Relaxed structures from a DFT study of interstitial O in a stack of amorphous Al2O3 between TiN(001) electrodes with 5.2 more O per nm²

They can include metastable forms and reference structures, such as a clean host or a free molecule. Learned potentials proposed many of the starting structures, and made any amorphous part.

A periodic cell (Al68N65O115Ti65), relaxed in HSE06:
313
Lattice="10.79 0 0 0 10.79 0 0.1492 -0.0123 27.499" pbc="T T T"
N 0.978 0.52 0.138
Ti 2.296 4.998 0.099
N 4.329 5.436 0.149
Ti 10.622 6.817 0.109
Ti 8.075 8.465 0.053
N 5.168 1.297 0.15
N 9.311 2.159 0.151
N 2.672 2.962 0.168
N 6.832 3.795 0.156
N 0.188 4.589 0.177
N 8.474 6.344 0.168
N 5.949 7.932 0.235
N 10.125 8.814 0.196
N 3.493 9.605 0.224
N 7.657 10.44 0.152
N 1.828 7.134 0.278
N 9.714 0.088 2.196
Ti 0.941 0.518 2.244
N 3.086 0.904 2.219
Ti 5.2 1.358 2.207
N 7.227 1.728 2.216
Ti 9.28 2.08 2.24
N 0.591 2.561 2.21
N 4.746 3.368 2.223
Ti 6.763 3.8 2.232
N 8.888 4.227 2.175
Ti 0.183 4.555 2.246
N 2.253 5.034 2.206
N 6.397 5.882 2.178
Ti 8.438 6.333 2.239
N 10.549 6.719 2.215
N 3.901 7.539 2.235
N 8.052 8.387 2.188
N 1.423 9.225 2.223
N 5.564 10.034 2.228
Ti 7.691 10.46 2.249
Ti 2.726 2.941 2.256
Ti 4.355 5.415 2.271
Ti 1.892 7.14 2.289
Ti 5.914 7.931 2.255
Ti 10.16 8.891 2.28
Ti 3.453 9.661 2.264
Ti 9.716 0.103 4.343
N 1.008 0.492 4.336
N 5.154 1.318 4.321
N 9.307 2.152 4.327
N 2.661 2.977 4.334
N 6.816 3.802 4.33
Ti 8.934 4.232 4.334
N 0.175 4.643 4.331
Ti 2.194 5.076 4.327
N 4.322 5.467 4.349
Ti 6.434 5.873 4.328
N 8.472 6.301 4.327
Ti 10.519 6.67 4.311
N 5.988 7.963 4.339
Ti 8.034 8.381 4.314
Ti 1.439 9.179 4.341
N 3.492 9.614 4.341
Ti 5.549 10.054 4.342
N 7.643 10.46 4.34
Ti 3.107 0.864 4.357
Ti 7.214 1.732 4.355
Ti 0.596 2.606 4.357
Ti 4.725 3.357 4.37
N 1.827 7.134 4.359
Ti 3.926 7.591 4.368
N 10.127 8.794 4.35
Ti 0.961 0.466 6.429
Ti 5.186 1.334 6.412
Ti 9.298 2.1 6.419
Ti 2.686 2.985 6.41
Ti 6.782 3.856 6.432
Ti 0.182 4.662 6.41
Ti 4.315 5.46 6.449
Ti 8.481 6.377 6.411
N 10.539 6.72 6.444
Ti 1.807 7.135 6.449
Ti 5.98 7.936 6.41
Ti 3.453 9.625 6.412
N 5.572 10.032 6.449
Ti 7.708 10.404 6.419
N 9.722 0.073 6.48
N 3.081 0.904 6.484
N 7.237 1.727 6.474
N 0.59 2.573 6.486
N 4.739 3.389 6.495
N 8.894 4.236 6.473
N 2.232 5.055 6.483
N 6.409 5.902 6.481
N 3.905 7.553 6.497
N 8.057 8.383 6.48
Ti 10.148 8.82 6.461
N 1.416 9.207 6.479
N 1.048 0.501 8.478
N 5.146 1.317 8.471
N 9.327 2.161 8.454
N 2.665 2.964 8.49
N 6.831 3.819 8.458
N 0.151 4.675 8.547
N 4.32 5.495 8.479
N 8.451 6.34 8.49
N 1.806 7.122 8.475
N 6.003 7.957 8.491
N 10.108 8.801 8.521
N 3.494 9.611 8.479
N 7.654 10.457 8.525
Ti 4.68 3.334 8.649
Ti 8.924 4.213 8.631
Ti 3.077 0.874 8.704
Ti 7.247 1.677 8.66
Ti 0.621 2.575 8.671
Ti 6.476 5.937 8.685
Ti 3.942 7.579 8.68
Ti 2.182 5.108 8.764
Ti 1.445 9.173 8.817
Ti 5.543 10.03 8.76
Ti 9.793 0.098 8.881
Ti 8.004 8.448 8.877
Ti 10.428 6.768 8.959
O 7.207 1.966 10.419
O 4.874 3.628 10.431
O 10.029 0.174 10.534
O 8.663 4.142 10.505
O 2.527 5.153 10.503
O 6.293 5.6 10.478
O 3.943 7.298 10.523
O 1.639 8.979 10.497
O 5.487 9.9 10.501
O 3.14 0.939 10.617
O 0.575 2.635 10.556
O 10.111 6.92 10.649
Al 6.771 3.789 10.827
Al 4.426 5.513 10.83
O 7.89 8.53 10.756
Al 10.011 3.482 11.491
Al 1.951 1.918 11.603
Al 2.688 8.109 11.61
Al 4.358 0.177 11.814
Al 9.242 7.969 11.829
Al 6.849 9.639 11.953
Al 7.36 1.496 12.196
O 2.709 3.339 12.245
Al 1.967 4.982 12.332
O 8.281 10.683 12.325
Al 10.099 0.075 12.393
O 6.014 0.362 12.387
O 9.091 2.279 12.418
O 0.192 4.567 12.431
O 3.621 9.399 12.394
O 6.383 3.107 12.467
O 2.003 6.791 12.52
O 10.441 9.094 12.485
O 4.454 5.201 12.56
O 1.031 0.887 12.659
Al 4.506 3.307 12.819
O 4.102 1.478 13.068
O 6.053 8.629 13.241
O 8.602 7.802 13.476
Al 4.415 8.791 13.885
Al 10.415 8.367 14.138
O 10.03 0.557 14.221
Al 9.309 2.487 14.187
O 8.946 4.269 14.287
Al 10.776 4.677 14.332
O 1.926 4.951 14.266
O 10.727 6.584 14.385
Al 1.954 6.892 14.419
O 3.822 7.202 14.369
O 1.467 8.68 14.367
Al 0.972 1.263 14.461
O 0.202 2.852 14.542
Al 4.802 5.644 14.458
O 6.537 6.164 14.494
O 4.37 3.852 14.568
Al 7.123 7.985 14.555
Al 4.097 1.074 14.822
O 2.577 1.954 14.939
O 3.81 10.087 14.986
O 8.055 1.639 15.062
Al 2.723 3.663 15.247
Al 7.822 5.2 15.263
O 7.452 9.693 15.3
Al 8.858 10.717 15.434
O 9.909 9.128 15.657
Al 2.198 9.56 15.677
O 1.234 0.216 15.937
O 5.374 1.488 15.991
Al 6.878 2.361 16.073
O 5.996 8.107 16.148
O 6.881 4.074 16.231
O 8.667 6.433 16.226
Al 10.546 6.487 16.23
O 1.57 6.856 16.159
O 10.727 4.743 16.251
O 4.391 5.62 16.442
O 2.309 3.663 16.994
Al 6.998 9.386 17.032
Al 5.32 6.894 17.175
O 8.713 0 17.291
O 2.598 8.933 17.268
Al 9.713 9.072 17.44
O 10.52 2.053 17.533
Al 0.529 3.712 17.509
Al 0.914 0.701 17.596
O 10.597 7.474 17.741
O 3.623 0.646 17.77
O 7.179 2.07 17.84
Al 3.624 4.694 17.82
Al 1.699 7.405 17.83
Al 5.3 1.426 17.904
O 8.144 8.355 17.932
O 4.913 3.374 18.127
Al 8.3 6.489 18.067
Al 4.016 9.563 18.137
O 5.829 10.253 18.142
Al 6.786 4.118 18.158
O 8.517 4.597 18.168
O 6.5 6.103 18.25
O 0.235 9.97 18.178
O 2.391 5.848 18.393
Al 8.94 1.523 18.504
O 4.557 7.822 18.459
O 1.48 0.925 19.282
O 0.335 4.097 19.252
Al 3.236 1.08 19.485
O 9.24 6.347 19.629
O 4.306 5.33 19.721
O 1.461 7.617 19.678
O 5.083 1.358 19.785
Al 9.289 4.48 19.761
O 9.005 2.7 19.912
O 6.58 3.915 19.922
O 3.715 10.042 19.851
Al 0.422 10.302 19.901
Al 5.274 6.956 19.959
O 9.636 0.52 20.079
O 3.054 2.814 20.082
Al 4.84 3.433 20.125
Al 2.734 6.32 20.104
Al 10.557 7.374 20.091
Al 5.67 10.309 20.197
O 6.232 8.549 20.364
Al 1.488 3.518 20.484
O 10.009 9.001 20.454
O 3.719 7.536 21.048
O 7.134 0.173 21.191
O 1.918 5.109 21.193
Al 8.766 10.098 21.218
O 1.523 10.055 21.323
Al 9.645 1.983 21.422
O 6.347 6.266 21.354
O 8.744 4.569 21.512
Al 3.302 9.252 21.47
Al 6.833 4.531 21.558
O 0.527 2.654 21.734
O 10.727 6.787 21.816
O 5.263 3.538 21.918
Al 6.78 7.87 21.883
O 4.9 10.057 21.944
O 8.337 8.623 22.274
O 9.728 0.287 22.525
Al 1.055 5.693 22.567
Al 5.987 0.416 22.655
Al 0.614 10.45 22.794
Al 9.718 7.713 22.896
O 9.003 2.522 23.18
Al 8.94 4.439 23.272
O 4.66 1.399 23.408
O 7.146 4.616 23.389
O 2.871 9.524 23.376
Al 1.151 2.763 23.516
Al 4.452 3.357 23.506
O 2.702 3.512 23.5
O 0.178 8.856 23.516
O 1.522 0.979 23.575
O 0.162 4.518 23.627
O 6.308 7.726 23.621
O 2.028 6.713 23.655
O 8.99 6.369 23.79
O 7.27 10.655 23.807
Al 3.216 0.448 23.935
O 4.626 5.255 23.913
Al 6.213 5.947 24.03
Al 8.653 1.042 24.183
Al 1.774 8.386 24.166
Al 6.964 9.06 24.62
Al 3.228 5.883 24.661
O 9.733 0.259 25.446
O 0.67 2.864 25.51
O 4.855 3.265 25.463
Al 0.303 4.726 25.488
Al 8.731 6.404 25.546
O 7.609 1.762 25.556
O 3.836 7.268 25.626
O 3.246 0.709 25.666
O 9.208 4.506 25.673
O 6.879 6.001 25.693
O 8.219 8.262 25.655
O 5.73 9.704 25.693
O 2.115 5.077 25.764
O 10.618 6.521 25.808
O 1.608 9.016 25.762
Ti 4.894 3.328 27.133
Ti 9.871 0.093 27.161
Ti 7.383 1.695 27.229
Ti 0.763 2.513 27.277
Ti 4.002 7.526 27.336
Ti 3.24 0.869 27.353
Ti 1.574 9.232 27.45
Ti 5.668 9.984 27.389
Ti 8.991 4.118 27.494
Ti 6.494 5.897 27.488

A periodic cell (Al68N65O114Ti65), relaxed in HSE06:
312
Lattice="10.79 0 0 0 10.79 0 0.1492 -0.0123 27.499" pbc="T T T"
Ti 8.822 4.142 0.046
N 0.96 0.535 0.148
N 0.164 4.602 0.132
Ti 2.29 5.016 0.089
N 4.312 5.449 0.127
N 8.461 6.349 0.143
Ti 10.602 6.835 0.116
Ti 8.047 8.473 0.08
N 5.138 1.313 0.168
N 9.291 2.18 0.151
N 2.658 2.977 0.162
N 6.801 3.819 0.158
N 5.929 7.942 0.216
N 10.103 8.825 0.205
N 3.473 9.614 0.217
N 7.616 10.447 0.168
N 1.812 7.149 0.262
N 8.861 4.239 2.142
N 9.689 0.101 2.179
Ti 0.926 0.538 2.243
N 3.059 0.918 2.216
Ti 5.16 1.363 2.226
N 7.199 1.744 2.204
Ti 9.259 2.095 2.242
N 0.569 2.577 2.187
Ti 2.704 2.969 2.249
N 4.719 3.39 2.219
Ti 6.723 3.82 2.236
Ti 0.172 4.577 2.236
N 2.233 5.049 2.19
N 6.371 5.898 2.162
Ti 8.414 6.352 2.228
N 10.527 6.731 2.201
N 3.879 7.55 2.222
Ti 5.885 7.946 2.247
N 8.025 8.397 2.181
N 1.399 9.238 2.217
N 5.537 10.043 2.222
Ti 4.326 5.439 2.262
Ti 1.874 7.149 2.275
Ti 10.139 8.903 2.276
Ti 3.435 9.657 2.258
Ti 7.654 10.464 2.253
Ti 9.689 0.116 4.326
N 0.979 0.507 4.327
N 5.124 1.333 4.318
Ti 7.184 1.754 4.341
N 9.279 2.168 4.32
Ti 0.569 2.622 4.342
N 2.63 2.992 4.326
N 6.786 3.818 4.328
Ti 8.9 4.252 4.311
N 0.147 4.659 4.317
Ti 2.169 5.092 4.313
N 4.294 5.482 4.348
Ti 6.405 5.883 4.317
N 8.442 6.315 4.317
Ti 10.489 6.688 4.296
N 1.798 7.15 4.344
N 5.96 7.976 4.329
Ti 8.004 8.387 4.303
N 10.097 8.808 4.342
Ti 1.413 9.197 4.332
N 3.463 9.629 4.33
Ti 5.513 10.072 4.343
N 7.612 10.475 4.336
Ti 3.074 0.874 4.352
Ti 4.696 3.371 4.37
Ti 3.898 7.605 4.367
Ti 0.918 0.49 6.418
Ti 5.156 1.353 6.398
Ti 9.266 2.115 6.408
Ti 2.647 3.007 6.405
Ti 6.752 3.861 6.433
Ti 0.146 4.671 6.389
Ti 8.455 6.389 6.399
N 10.504 6.737 6.427
Ti 1.765 7.147 6.437
Ti 5.954 7.959 6.398
Ti 10.109 8.841 6.447
Ti 3.414 9.635 6.393
Ti 7.68 10.431 6.409
N 9.689 0.092 6.468
N 3.043 0.919 6.47
N 7.205 1.742 6.468
N 0.555 2.591 6.475
N 4.702 3.406 6.497
N 8.864 4.251 6.461
N 2.196 5.073 6.475
Ti 4.283 5.473 6.457
N 6.378 5.916 6.472
N 3.873 7.568 6.49
N 8.024 8.401 6.471
N 1.379 9.224 6.464
N 5.54 10.047 6.454
N 1.755 7.146 8.447
N 0.999 0.515 8.462
N 5.109 1.339 8.461
N 9.291 2.172 8.452
N 2.626 2.986 8.477
N 6.792 3.824 8.466
N 0.113 4.697 8.538
N 4.282 5.503 8.495
N 8.419 6.363 8.476
N 5.971 7.979 8.482
N 10.07 8.825 8.507
N 3.452 9.629 8.473
N 7.626 10.477 8.511
Ti 4.621 3.318 8.623
Ti 8.907 4.224 8.619
Ti 3.912 7.634 8.629
Ti 3.028 0.869 8.655
Ti 7.213 1.696 8.655
Ti 0.585 2.6 8.687
Ti 2.111 5.136 8.725
Ti 6.463 5.958 8.656
Ti 5.514 10.062 8.7
Ti 7.96 8.479 8.85
Ti 1.39 9.182 8.787
Ti 9.761 0.126 8.875
Ti 10.382 6.786 8.949
O 7.149 1.955 10.432
O 6.263 5.606 10.438
O 9.989 0.2 10.54
O 4.801 3.623 10.457
O 8.635 4.154 10.496
O 2.431 5.218 10.484
O 3.882 7.331 10.482
O 1.543 8.979 10.479
O 5.484 9.99 10.499
O 3.07 0.938 10.559
O 0.562 2.676 10.579
Al 4.364 5.541 10.671
O 10.077 6.951 10.656
Al 6.738 3.799 10.765
O 7.852 8.57 10.762
Al 9.98 3.505 11.487
Al 2.611 8.097 11.545
Al 1.992 1.944 11.645
Al 4.335 0.165 11.689
Al 9.209 8.017 11.808
Al 6.793 9.689 11.902
Al 7.284 1.525 12.223
O 2.638 3.46 12.239
Al 1.838 5.051 12.277
O 3.564 9.391 12.309
O 8.22 10.722 12.334
Al 10.056 0.127 12.382
O 9.039 2.33 12.425
O 6.338 3.148 12.445
O 4.473 5.298 12.42
O 5.925 0.368 12.506
O 0.1 4.607 12.499
O 10.386 9.137 12.534
Al 4.463 3.389 12.627
O 1.94 6.826 12.562
O 0.988 0.957 12.686
O 3.932 1.538 12.846
O 6.016 8.6 13.189
O 8.589 7.787 13.489
Al 4.36 8.798 13.775
Al 4.832 5.71 14.136
O 9.976 0.638 14.22
Al 9.231 2.533 14.181
Al 10.353 8.359 14.164
O 1.873 5.005 14.346
O 4.411 3.965 14.444
O 8.894 4.312 14.385
Al 10.726 4.706 14.421
O 3.806 7.205 14.378
O 1.409 8.632 14.419
Al 0.918 1.354 14.479
O 6.527 6.15 14.502
Al 1.906 6.882 14.498
Al 7.089 7.998 14.486
Al 3.965 1.107 14.579
O 0.1 2.906 14.644
O 10.679 6.594 14.561
O 2.54 2.093 14.84
O 3.77 10.127 14.828
O 7.887 1.673 14.93
Al 2.823 3.766 15.237
O 7.365 9.774 15.27
Al 7.757 5.188 15.358
Al 8.804 10.78 15.368
O 9.812 9.163 15.642
Al 2.201 9.617 15.58
O 1.313 0.274 15.875
O 5.099 1.547 15.852
Al 6.655 2.318 15.929
O 5.971 8.055 16.107
O 6.928 4.009 16.393
O 8.573 6.373 16.382
Al 10.514 6.524 16.41
O 1.519 6.895 16.351
O 10.688 4.78 16.461
O 4.353 5.568 16.603
Al 6.787 9.427 16.894
O 2.403 3.715 16.995
O 2.743 8.978 17.12
O 8.973 0.278 17.165
Al 5.33 6.842 17.155
Al 9.726 9.334 17.422
O 6.831 1.814 17.646
O 0.167 2.037 17.625
Al 0.701 3.725 17.565
Al 1.344 0.683 17.652
Al 5.054 1.384 17.781
O 3.304 0.749 17.856
Al 3.67 4.634 17.93
Al 2.226 7.378 17.863
O 10.173 7.551 17.884
O 8.04 8.741 17.914
O 5.586 10.253 17.922
O 0.442 9.983 18.034
Al 8.276 6.955 18.053
O 4.844 3.253 18.207
Al 6.903 3.529 18.186
Al 4.004 9.483 18.181
Al 9.295 1.641 18.313
O 8.73 3.387 18.413
O 6.574 6.403 18.366
O 4.335 7.674 18.425
O 2.378 5.76 18.618
O 0.359 3.985 19.376
O 1.417 7.918 19.443
O 9.134 6.13 19.489
O 1.498 0.683 19.559
Al 3.207 1.012 19.675
Al 9.412 4.391 19.7
O 5.03 1.265 19.792
O 4.425 5.231 19.775
Al 10.464 7.411 19.796
Al 0.917 9.753 19.753
O 6.634 3.805 19.886
Al 5.467 6.837 19.858
O 3.746 9.942 19.881
O 9.267 1.184 20.063
O 9.999 9.178 20.149
O 3.052 2.766 20.197
Al 4.876 3.294 20.157
Al 2.926 6.136 20.279
O 6.194 8.51 20.289
Al 5.634 10.281 20.286
Al 1.513 3.466 20.662
Al 8.828 10.301 21.034
O 3.748 7.439 21.107
O 7.095 0.147 21.201
O 8.881 3.853 21.325
O 1.923 5.09 21.291
O 6.549 6.204 21.266
O 1.653 9.736 21.407
Al 6.909 4.407 21.537
O 10.676 6.834 21.591
Al 3.38 9.118 21.622
Al 9.629 2.099 21.68
Al 6.87 7.868 21.805
O 0.546 2.653 21.882
O 5.359 3.45 21.932
O 8.421 8.669 22.031
O 4.945 9.981 21.989
O 9.861 0.311 22.296
Al 0.938 5.768 22.551
Al 6.032 0.353 22.713
Al 0.652 10.422 22.705
Al 9.725 7.764 22.791
O 7.289 4.643 23.29
O 4.706 1.335 23.427
O 9.031 2.445 23.433
O 1.597 0.891 23.536
O 2.764 3.439 23.489
O 6.397 7.723 23.535
O 0.188 8.85 23.467
O 2.996 9.432 23.482
Al 1.23 2.686 23.645
Al 4.499 3.301 23.551
O 0.144 4.564 23.63
O 1.996 6.718 23.615
Al 9.011 4.318 23.662
O 9.045 6.438 23.73
O 4.671 5.264 23.833
O 7.331 10.615 23.835
Al 3.269 0.369 24
Al 6.271 5.942 23.986
Al 1.766 8.378 24.208
Al 8.531 1.061 24.462
Al 3.247 5.878 24.606
Al 6.948 9.029 24.657
O 4.875 3.289 25.438
O 9.702 0.249 25.512
O 0.683 2.869 25.476
Al 0.331 4.753 25.517
Al 8.757 6.468 25.516
O 7.451 1.792 25.647
O 9.196 4.522 25.551
O 6.903 6.006 25.638
O 3.814 7.269 25.579
O 3.241 0.75 25.69
O 2.139 5.082 25.724
O 8.219 8.274 25.651
O 5.691 9.701 25.665
O 10.622 6.541 25.797
O 1.555 9.056 25.765
Ti 4.882 3.349 27.128
Ti 9.847 0.105 27.248
Ti 0.742 2.519 27.298
Ti 3.984 7.53 27.306
Ti 3.225 0.895 27.389
Ti 7.327 1.705 27.355
Ti 5.64 9.986 27.384
Ti 6.485 5.906 27.475
Ti 1.557 9.249 27.464
